Relaxed structures from a DFT study of N on O's site in HfO2 (Pca21)

They can include metastable forms and reference structures, such as a clean host or a free molecule. Learned potentials proposed many of the starting structures, and made any amorphous part.

A periodic cell (Hf48NO95, charge -1), relaxed in DD-r2SCAN (21.2% exact exchange):
144
Lattice="-5.2256 -10.0338 5.043 -5.2256 5.0169 -10.086 5.2256 -5.0169 -10.086" pbc="T T T"
Hf -0.132 -1.136 -17.619
O -1.405 -4.841 -16.387
O -1.43 0.177 -16.387
O -0.721 -2.187 -15.827
Hf -2.449 -6.203 -15.108
Hf 0.167 -3.853 -15.122
Hf -2.444 -1.177 -15.123
O -3.83 -5.2 -13.869
O -1.221 -4.818 -13.864
O -3.833 -0.193 -13.867
O -1.217 0.185 -13.868
O -4.52 -7.858 -13.353
O -1.911 -7.167 -13.301
O -4.531 -2.855 -13.311
O 0.684 -2.868 -13.299
O -1.922 -2.151 -13.296
Hf -2.816 -8.913 -12.579
Hf -5.39 -6.199 -12.6
Hf -0.179 -6.193 -12.599
Hf -2.783 -3.847 -12.604
Hf 2.441 -3.842 -12.607
Hf -0.166 -1.165 -12.598
Hf -2.777 1.165 -12.609
O -1.336 -9.805 -11.354
O 3.833 -4.824 -11.353
N -3.983 -10.23 -11.347
O -4.015 -5.193 -11.349
O 1.218 -5.208 -11.343
O -1.396 -4.813 -11.344
O -4.006 -0.191 -11.344
O -1.396 0.196 -11.345
O -3.313 -7.823 -10.798
O -5.93 -7.188 -10.812
O -0.68 -7.151 -10.763
O -3.31 -2.854 -10.783
O 1.916 -2.861 -10.784
O -5.921 -2.154 -10.792
O -0.695 -2.152 -10.776
O -3.306 2.155 -10.793
Hf -2.48 -11.164 -10.12
Hf -5.028 -8.904 -10.105
Hf 0.173 -8.865 -10.085
Hf -2.441 -6.176 -10.08
Hf 2.79 -6.188 -10.073
Hf 0.171 -3.851 -10.083
Hf -5.058 -3.845 -10.082
Hf -2.443 -1.165 -10.078
Hf -5.053 1.178 -10.073
O -3.83 -10.232 -8.777
O -1.23 -9.831 -8.832
O -3.83 -5.202 -8.825
O 1.393 -5.211 -8.823
O -6.44 -4.83 -8.831
O -1.215 -4.811 -8.816
O 4.008 -4.81 -8.825
O -3.828 -0.191 -8.822
O -6.441 0.188 -8.825
O -1.215 0.193 -8.823
O -4.517 -7.874 -8.257
O 0.686 -7.882 -8.258
O -7.143 -7.173 -8.27
O -1.921 -7.161 -8.257
O 3.293 -7.184 -8.282
O -4.531 -2.86 -8.265
O 0.695 -2.861 -8.266
O -7.14 -2.162 -8.278
O -1.922 -2.152 -8.26
O -4.526 2.157 -8.261
O -1.925 -12.188 -8.249
Hf -0.186 -11.202 -7.57
Hf -2.784 -8.86 -7.554
Hf 2.445 -8.861 -7.555
Hf -5.389 -6.194 -7.567
Hf -0.171 -6.187 -7.56
Hf -8.01 -3.853 -7.575
Hf 2.446 -3.853 -7.561
Hf -2.783 -3.846 -7.557
Hf -5.4 -1.169 -7.558
Hf -0.168 -1.169 -7.56
Hf -2.786 1.178 -7.55
O -4.012 -10.225 -6.284
O 1.206 -10.231 -6.303
O -1.398 -9.837 -6.301
O -9.231 -5.211 -6.332
O -4.009 -5.213 -6.303
O 1.205 -5.21 -6.301
O -6.621 -4.822 -6.313
O -1.4 -4.822 -6.299
O -4.012 -0.207 -6.304
O -1.394 0.187 -6.307
O -5.916 -7.175 -5.753
O -8.535 -2.861 -5.77
O -0.7 -12.186 -5.75
O -3.306 -7.879 -5.731
O 1.906 -7.881 -5.745
O -0.698 -7.172 -5.742
O -3.31 -2.865 -5.741
O 1.908 -2.86 -5.748
O -5.922 -2.163 -5.745
O -0.699 -2.158 -5.747
O -3.295 2.115 -5.714
Hf 0.17 -13.885 -5.054
Hf -7.666 -6.183 -5.051
Hf -2.443 -11.204 -5.038
Hf -5.057 -8.864 -5.032
Hf 0.168 -8.872 -5.041
Hf -2.442 -6.186 -5.037
Hf -5.062 -3.853 -5.036
Hf 0.167 -3.848 -5.041
Hf -2.449 -1.166 -5.041
O -3.829 -10.227 -3.776
O -1.216 -9.843 -3.779
O -9.062 -5.206 -3.84
O -3.828 -5.209 -3.783
O -6.444 -4.839 -3.791
O -1.217 -4.824 -3.78
O -3.834 -0.204 -3.779
O -1.22 0.194 -3.789
O -1.922 -12.188 -3.224
O -4.526 -7.877 -3.222
O -7.139 -7.177 -3.234
O -1.916 -7.17 -3.219
O -4.529 -2.867 -3.22
O 0.699 -2.861 -3.228
O -1.915 -2.159 -3.231
Hf -2.78 -8.867 -2.516
Hf -5.393 -6.18 -2.517
Hf -0.166 -6.182 -2.516
Hf -2.779 -3.848 -2.517
Hf -0.17 -1.167 -2.528
O -4.01 -10.224 -1.265
O -1.397 -9.838 -1.259
O -3.987 -5.219 -1.262
O -1.387 -4.818 -1.259
O -3.309 -7.877 -0.702
O -5.933 -7.17 -0.722
O -3.306 -2.86 -0.708
O -0.691 -2.154 -0.712
Hf -2.436 -11.211 -0.004
Hf -5.065 -8.855 -0.005
Hf -2.442 -6.181 0.002
O -3.832 -10.228 1.245
O -3.831 -5.207 1.258
O -4.533 -7.875 1.807

A periodic cell (Hf48NO95, charge +1), relaxed in r2SCAN:
144
Lattice="-5.2462 -10.0603 5.0588 -5.2462 5.0301 -10.1176 5.2462 -5.0301 -10.1176" pbc="T T T"
Hf -0.184 -1.179 -17.714
O -1.442 -4.8 -16.44
O -1.384 0.225 -16.445
O -0.815 -2.2 -15.908
Hf -2.433 -6.222 -15.187
Hf 0.147 -3.862 -15.181
Hf -2.445 -1.09 -15.169
O -3.818 -5.278 -13.881
O -1.226 -4.838 -13.909
O -3.862 -0.202 -13.91
O -1.216 0.226 -13.899
O -1.913 -7.219 -13.373
O 0.688 -2.858 -13.369
O -1.934 -2.148 -13.365
O -4.557 -7.92 -13.332
O -4.57 -2.938 -13.275
Hf 2.445 -3.867 -12.662
Hf -2.797 -8.897 -12.648
Hf -5.413 -6.248 -12.575
Hf -0.177 -6.2 -12.647
Hf -2.787 -3.838 -12.625
Hf -0.169 -1.161 -12.644
Hf -2.797 1.179 -12.632
O -4.04 -10.274 -11.374
O -1.422 -9.879 -11.377
O -4.019 -5.232 -11.352
O 1.218 -5.221 -11.396
O -1.404 -4.837 -11.374
O 3.844 -4.83 -11.392
O -4.028 -0.2 -11.383
O -1.398 0.204 -11.379
O -3.315 -7.897 -10.82
O -5.94 -7.191 -10.782
O -0.705 -7.194 -10.839
O -3.309 -2.865 -10.805
O 1.925 -2.862 -10.847
O -5.952 -2.173 -10.83
O -0.696 -2.153 -10.841
O -3.315 2.158 -10.821
Hf -2.469 -11.24 -10.112
Hf -5.054 -8.891 -10.108
Hf 0.161 -8.898 -10.147
Hf -2.442 -6.202 -10.099
Hf 2.806 -6.211 -10.141
Hf -5.067 -3.855 -10.105
Hf 0.171 -3.84 -10.143
Hf -2.45 -1.164 -10.115
Hf -5.081 1.168 -10.122
O 1.422 -5.21 -8.882
O -1.205 -4.8 -8.854
O 4.028 -4.847 -8.859
O -3.838 -0.192 -8.855
O -6.464 0.186 -8.869
O -1.199 0.202 -8.859
O -3.843 -10.254 -8.848
O -1.216 -9.869 -8.847
O -3.82 -5.226 -8.822
O -6.452 -4.827 -8.833
O 0.738 -7.873 -8.428
O -1.928 -12.227 -8.294
O -4.513 -7.885 -8.285
O -7.171 -7.181 -8.263
O -1.852 -7.197 -8.271
O 3.333 -7.211 -8.342
O -4.531 -2.866 -8.281
O 0.715 -2.846 -8.332
O -7.172 -2.167 -8.296
O -1.927 -2.162 -8.296
O -4.553 2.16 -8.301
Hf -0.067 -6.163 -7.689
Hf -0.176 -11.25 -7.595
Hf -2.766 -8.88 -7.596
Hf 2.409 -8.879 -7.624
Hf -5.413 -6.2 -7.581
Hf -8.036 -3.86 -7.58
Hf -2.776 -3.867 -7.567
Hf 2.46 -3.84 -7.59
Hf -5.42 -1.166 -7.608
Hf -0.172 -1.177 -7.596
Hf -2.804 1.17 -7.586
O 1.224 -5.113 -6.362
O 1.241 -10.317 -6.318
O -4.014 -10.234 -6.321
O -1.386 -9.855 -6.29
O -9.277 -5.234 -6.321
O -4.062 -5.205 -6.299
O -1.401 -5.043 -6.314
O -6.66 -4.834 -6.31
O -4.046 -0.201 -6.327
O -1.417 0.183 -6.326
O 0.113 -7.323 -5.898
O -0.693 -12.216 -5.751
O -3.198 -7.873 -5.771
N 1.611 -7.716 -5.841
O -5.91 -7.189 -5.752
O -8.56 -2.889 -5.751
O 1.928 -2.836 -5.756
O -0.727 -2.213 -5.811
O -5.938 -2.145 -5.783
O -3.359 2.17 -5.775
O -3.304 -2.899 -5.745
Hf 0.171 -13.925 -5.056
Hf -5.058 -8.887 -5.055
Hf -7.698 -6.206 -5.056
Hf 0.168 -3.853 -5.051
Hf -5.11 -3.834 -5.051
Hf -2.465 -1.173 -5.065
Hf -2.464 -11.252 -5.047
Hf 0.178 -9.119 -4.957
Hf -2.574 -6.131 -4.982
O -3.833 -10.243 -3.79
O -9.088 -5.237 -3.792
O -3.872 -5.202 -3.773
O -6.468 -4.845 -3.784
O -1.238 -4.839 -3.799
O -3.85 -0.193 -3.808
O -1.222 0.192 -3.806
O -1.238 -9.929 -3.726
O -4.51 -7.865 -3.263
O -1.87 -7.241 -3.339
O -1.918 -2.156 -3.252
O -1.917 -12.231 -3.228
O -7.17 -7.207 -3.237
O -4.548 -2.856 -3.244
O 0.701 -2.862 -3.248
Hf -2.787 -8.898 -2.517
Hf -5.44 -6.215 -2.514
Hf -0.162 -6.226 -2.531
Hf -2.787 -3.829 -2.519
Hf -0.166 -1.164 -2.535
O -4.041 -10.252 -1.264
O -4.032 -5.234 -1.271
O -1.407 -4.852 -1.278
O -1.41 -9.869 -1.233
O -3.329 -7.889 -0.726
O -5.964 -7.208 -0.71
O -3.32 -2.865 -0.746
O -0.698 -2.174 -0.735
Hf -2.457 -11.224 0.026
Hf -5.08 -8.892 -0.002
Hf -2.455 -6.203 -0.002
O -3.843 -10.248 1.268
O -3.852 -5.23 1.261
O -4.548 -7.9 1.819

A periodic cell (Hf48NO95, net moment 1 μB), relaxed in r2SCAN:
144
Lattice="-5.2462 -10.0603 5.0588 -5.2462 5.0301 -10.1176 5.2462 -5.0301 -10.1176" pbc="T T T"
Hf -0.17 -1.172 -17.706
O -1.423 -4.806 -16.436
O -1.382 0.227 -16.446
O -0.688 -2.14 -15.866
Hf -2.459 -6.199 -15.182
Hf 0.163 -3.851 -15.174
Hf -2.426 -1.102 -15.159
O -3.846 -5.229 -13.912
O -1.225 -4.83 -13.912
O -3.84 -0.187 -13.895
O -1.2 0.221 -13.892
O -1.929 -7.191 -13.353
O -4.552 -7.901 -13.346
O -4.581 -2.896 -13.3
O 0.694 -2.867 -13.347
O -1.928 -2.149 -13.341
Hf -2.792 -8.888 -12.649
Hf -5.418 -6.206 -12.636
Hf -0.176 -6.199 -12.65
Hf 2.45 -3.86 -12.647
Hf -2.802 -3.847 -12.648
Hf -0.168 -1.171 -12.638
Hf -2.794 1.182 -12.63
O -4.019 -10.256 -11.381
O -1.402 -9.863 -11.383
O -4.024 -5.229 -11.379
O 1.216 -5.228 -11.383
O -1.406 -4.829 -11.382
O 3.841 -4.835 -11.384
O -4.031 -0.194 -11.373
O -1.406 0.197 -11.373
O -3.314 -7.896 -10.823
O -5.937 -7.182 -10.809
O -0.698 -7.189 -10.824
O -3.316 -2.869 -10.811
O 1.924 -2.872 -10.821
O -5.945 -2.161 -10.812
O -0.693 -2.158 -10.815
O -3.32 2.163 -10.815
Hf -2.454 -11.231 -10.118
Hf -5.06 -8.88 -10.116
Hf 0.164 -8.894 -10.129
Hf -2.45 -6.196 -10.117
Hf 2.796 -6.206 -10.123
Hf -5.075 -3.859 -10.119
Hf 0.168 -3.861 -10.119
Hf -2.453 -1.171 -10.111
Hf -5.08 1.172 -10.113
O -1.222 -9.86 -8.852
O -3.84 -5.222 -8.851
O 1.404 -5.231 -8.852
O -1.218 -4.833 -8.852
O 4.025 -4.838 -8.854
O -6.457 0.18 -8.859
O -3.838 -10.254 -8.849
O -6.464 -4.831 -8.849
O -3.838 -0.195 -8.847
O -1.218 0.197 -8.848
O -1.931 -12.225 -8.295
O -4.538 -7.889 -8.291
O 0.7 -7.894 -8.303
O -7.174 -7.185 -8.283
O -1.92 -7.189 -8.289
O 3.341 -7.205 -8.326
O -4.551 -2.866 -8.29
O 0.696 -2.872 -8.29
O -7.181 -2.16 -8.284
O -1.927 -2.162 -8.287
O -4.548 2.162 -8.29
Hf -0.175 -11.238 -7.591
Hf -2.791 -8.887 -7.586
Hf 2.444 -8.891 -7.627
Hf -5.414 -6.198 -7.586
Hf -0.166 -6.2 -7.592
Hf -8.041 -3.859 -7.584
Hf -2.793 -3.859 -7.585
Hf 2.452 -3.859 -7.593
Hf -5.417 -1.173 -7.587
Hf -0.172 -1.174 -7.586
Hf -2.795 1.173 -7.585
O -4.027 -10.253 -6.319
O 1.216 -10.293 -6.328
O -1.409 -9.873 -6.32
O -9.274 -5.23 -6.322
O -4.024 -5.225 -6.322
O 1.231 -5.234 -6.315
O -6.647 -4.831 -6.32
O -1.398 -4.84 -6.322
O -4.037 -0.191 -6.321
O -1.407 0.194 -6.321
O -0.703 -12.229 -5.761
O -3.309 -7.899 -5.758
N 1.919 -7.877 -5.768
O -5.94 -7.191 -5.762
O -0.666 -7.203 -5.765
O -8.563 -2.88 -5.753
O -3.321 -2.867 -5.765
O 1.93 -2.873 -5.76
O -5.945 -2.151 -5.763
O -0.697 -2.164 -5.76
O -3.321 2.162 -5.761
Hf 0.169 -13.92 -5.057
Hf -2.458 -11.239 -5.054
Hf -5.076 -8.888 -5.054
Hf 0.152 -8.923 -5.051
Hf -7.697 -6.199 -5.057
Hf -2.446 -6.202 -5.054
Hf -5.076 -3.854 -5.059
Hf 0.171 -3.856 -5.052
Hf -2.457 -1.17 -5.057
O -3.847 -10.261 -3.79
O -1.236 -9.882 -3.777
O -9.089 -5.228 -3.792
O -3.839 -5.225 -3.8
O -6.464 -4.834 -3.793
O -1.215 -4.838 -3.793
O -3.846 -0.194 -3.795
O -1.223 0.196 -3.795
O -1.926 -12.23 -3.23
O -4.549 -7.9 -3.233
O -7.173 -7.192 -3.234
O -1.931 -7.194 -3.235
O -4.551 -2.867 -3.236
O 0.698 -2.863 -3.235
O -1.928 -2.162 -3.238
Hf -2.796 -8.893 -2.526
Hf -5.417 -6.204 -2.531
Hf -0.169 -6.209 -2.521
Hf -2.793 -3.86 -2.531
Hf -0.172 -1.169 -2.531
O -4.029 -10.259 -1.262
O -1.406 -9.863 -1.256
O -4.029 -5.228 -1.274
O -1.409 -4.837 -1.265
O -3.322 -7.902 -0.704
O -5.944 -7.192 -0.706
O -3.322 -2.873 -0.707
O -0.697 -2.166 -0.719
Hf -2.453 -11.232 0.007
Hf -5.078 -8.89 0.001
Hf -2.454 -6.207 -0.002
O -3.858 -5.237 1.249
O -3.843 -10.255 1.266
O -4.554 -7.905 1.828

A periodic cell (Hf48NO95, charge -1), relaxed in r2SCAN:
144
Lattice="-5.2462 -10.0603 5.0588 -5.2462 5.0301 -10.1176 5.2462 -5.0301 -10.1176" pbc="T T T"
Hf -0.132 -1.138 -17.676
O -1.415 -4.852 -16.436
O -1.438 0.18 -16.436
O -0.721 -2.192 -15.875
Hf -2.458 -6.22 -15.157
Hf 0.169 -3.863 -15.171
Hf -2.453 -1.18 -15.172
O -3.84 -5.216 -13.911
O -1.221 -4.829 -13.905
O -3.843 -0.195 -13.909
O -1.217 0.187 -13.91
O -4.539 -7.878 -13.394
O -4.55 -2.862 -13.352
O -1.921 -7.187 -13.341
O 0.685 -2.875 -13.341
O -1.931 -2.158 -13.338
Hf -2.789 1.168 -12.65
Hf -2.829 -8.938 -12.621
Hf -5.412 -6.215 -12.642
Hf -0.18 -6.209 -12.641
Hf -2.795 -3.857 -12.645
Hf 2.449 -3.852 -12.649
Hf -0.168 -1.169 -12.64
N -4.002 -10.259 -11.381
O -1.346 -9.828 -11.388
O -4.036 -5.209 -11.382
O 1.218 -5.223 -11.377
O -1.406 -4.824 -11.377
O 3.843 -4.835 -11.386
O -4.027 -0.193 -11.377
O -1.406 0.198 -11.378
O -3.325 -7.844 -10.831
O -5.951 -7.207 -10.846
O -0.682 -7.171 -10.797
O -3.321 -2.861 -10.816
O 1.925 -2.868 -10.817
O -5.943 -2.16 -10.825
O -0.696 -2.158 -10.809
O -3.317 2.161 -10.827
Hf -2.49 -11.192 -10.156
Hf -5.048 -8.928 -10.139
Hf 0.175 -8.888 -10.12
Hf -2.45 -6.193 -10.113
Hf 2.801 -6.205 -10.106
Hf -5.078 -3.855 -10.116
Hf 0.172 -3.861 -10.117
Hf -2.453 -1.168 -10.112
Hf -5.072 1.182 -10.106
O -1.231 -9.855 -8.858
O -3.84 -5.218 -8.851
O -6.461 -4.841 -8.857
O 4.029 -4.821 -8.85
O -6.462 0.19 -8.85
O -3.841 -10.261 -8.805
O 1.404 -5.227 -8.849
O -1.215 -4.822 -8.841
O -3.839 -0.193 -8.847
O -1.215 0.195 -8.849
O -1.934 -12.221 -8.275
O -4.536 -7.894 -8.282
O 0.687 -7.902 -8.283
O -7.172 -7.194 -8.296
O -1.93 -7.18 -8.283
O 3.305 -7.203 -8.307
O -4.551 -2.866 -8.29
O 0.696 -2.867 -8.291
O -7.17 -2.169 -8.303
O -1.931 -2.159 -8.286
O -4.546 2.164 -8.286
Hf -0.188 -11.232 -7.596
Hf -2.796 -8.883 -7.58
Hf 2.454 -8.884 -7.582
Hf -5.41 -6.21 -7.593
Hf -0.172 -6.204 -7.586
Hf -8.043 -3.863 -7.601
Hf -2.794 -3.856 -7.583
Hf 2.455 -3.863 -7.588
Hf -5.422 -1.173 -7.583
Hf -0.169 -1.172 -7.586
Hf -2.798 1.182 -7.576
O -9.272 -5.227 -6.35
O -4.032 -10.254 -6.302
O 1.206 -10.261 -6.321
O -1.408 -9.861 -6.319
O -4.03 -5.228 -6.321
O 1.206 -5.226 -6.319
O -6.651 -4.833 -6.331
O -1.41 -4.833 -6.316
O -4.033 -0.209 -6.322
O -1.405 0.189 -6.325
O -0.702 -12.219 -5.767
O 1.916 -7.901 -5.762
O -5.938 -7.195 -5.771
O -0.699 -7.192 -5.759
O -8.567 -2.869 -5.787
O -3.321 -2.871 -5.758
O 1.918 -2.867 -5.765
O -5.944 -2.17 -5.762
O -0.7 -2.164 -5.764
O -3.317 -7.899 -5.749
O -3.308 2.124 -5.732
Hf 0.171 -13.921 -5.073
Hf -2.452 -11.233 -5.056
Hf -5.077 -8.887 -5.051
Hf 0.169 -8.896 -5.06
Hf -7.696 -6.199 -5.07
Hf -2.451 -6.203 -5.055
Hf -5.081 -3.863 -5.054
Hf 0.169 -3.858 -5.059
Hf -2.458 -1.169 -5.059
O -9.094 -5.222 -3.85
O -3.839 -10.256 -3.787
O -1.217 -9.867 -3.789
O -3.838 -5.225 -3.793
O -6.465 -4.85 -3.802
O -1.217 -4.835 -3.79
O -3.844 -0.206 -3.788
O -1.22 0.196 -3.799
O -1.932 -12.221 -3.234
O -4.546 -7.897 -3.233
O -7.17 -7.196 -3.243
O -1.925 -7.19 -3.229
O -4.549 -2.875 -3.229
O 0.7 -2.868 -3.237
O -1.925 -2.166 -3.24
Hf -2.792 -8.89 -2.527
Hf -5.414 -6.197 -2.528
Hf -0.167 -6.199 -2.526
Hf -2.791 -3.858 -2.527
Hf -0.171 -1.17 -2.539
O -4.031 -10.252 -1.267
O -1.407 -9.862 -1.261
O -4.007 -5.234 -1.264
O -1.397 -4.828 -1.26
O -3.321 -7.896 -0.705
O -5.955 -7.19 -0.724
O -3.317 -2.866 -0.71
O -0.692 -2.161 -0.713
Hf -2.444 -11.24 -0.006
Hf -5.085 -8.878 -0.007
Hf -2.451 -6.197 0
O -3.842 -10.256 1.25
O -3.842 -5.222 1.264
O -4.553 -7.895 1.813
